Relaxed point defects in Th3AsN3 (P42/mnm)

Each is one defect in a periodic cell, named by the atoms that it adds and removes. Nearby atoms may have rearranged, and its site needn't be the most stable one. Unless it was free, the lattice is the bulk crystal's, which may come from another functional.

One N vacancy (As12N35Th36, net moment 1 μB), relaxed in r2SCAN:
83
Lattice="0 0 11.8449 12.1391 0 0 12.1391 12.1391 11.8449" pbc="T T T"
As 10.729 1.419 1.987
Th 4.64 1.994 2.005
N 4.02 0.879 3.926
Th 1.463 1.451 3.93
N 13.065 3.957 3.928
Th 8.134 1.487 3.965
N 8.376 3.815 3.973
As 10.761 1.429 5.922
Th 4.624 2 5.922
N 6.976 2.091 5.922
N 2.297 2.248 5.922
Th 7.525 4.631 5.922
Th 14.18 4.574 5.922
N 10.118 5.2 5.922
N 4.02 0.879 7.919
Th 1.463 1.451 7.915
Th 8.134 1.487 7.88
N 8.376 3.815 7.871
N 13.065 3.957 7.917
Th 10.694 4.074 7.901
As 4.658 4.61 7.902
As 19.598 7.498 7.897
Th 13.598 8.053 7.901
Th 4.64 1.994 9.84
N 6.954 2.163 9.794
N 21.982 9.864 9.848
As 10.729 1.419 9.857
N 2.31 2.233 9.932
Th 7.51 4.612 9.852
Th 14.189 4.578 9.895
N 10.047 5.182 9.876
N 14.209 6.938 9.886
Th 10.088 7.544 9.875
Th 16.766 7.532 9.875
N 17.283 10.017 9.876
Th 7.931 1.459 11.845
Th 13.38 1.483 11.845
N 8.31 3.776 11.845
Th 10.622 4.035 11.845
N 13.006 3.954 11.845
As 4.668 4.635 11.845
As 19.602 7.522 11.845
N 11.229 8.13 11.845
Th 13.586 8.1 11.845
N 15.927 8.375 11.845
Th 16.194 10.649 11.845
Th 22.788 10.711 11.845
N 20.436 11.266 11.845
N 2.31 2.233 13.758
Th 7.51 4.612 13.838
Th 14.189 4.578 13.795
N 10.047 5.182 13.814
N 14.209 6.938 13.803
Th 10.088 7.544 13.815
Th 16.766 7.532 13.814
N 21.982 9.864 13.842
N 17.283 10.017 13.814
Th 19.666 10.169 13.807
As 13.558 10.719 13.828
N 6.954 2.163 13.896
Th 10.694 4.074 15.789
As 4.658 4.61 15.787
As 19.598 7.498 15.793
N 11.239 8.148 15.792
Th 13.598 8.053 15.789
N 15.921 8.325 15.797
Th 16.167 10.646 15.794
Th 10.708 10.677 15.79
N 20.241 11.27 15.788
N 14.205 6.928 17.767
Th 10.102 7.548 17.767
Th 16.761 7.516 17.767
N 21.994 9.877 17.767
N 17.3 10.042 17.767
Th 19.664 10.135 17.767
As 13.553 10.701 17.767
N 11.239 8.148 19.743
N 15.921 8.325 19.737
Th 16.167 10.646 19.74
Th 10.708 10.677 19.745
N 20.241 11.27 19.747
Th 19.666 10.169 21.728
As 13.558 10.719 21.706
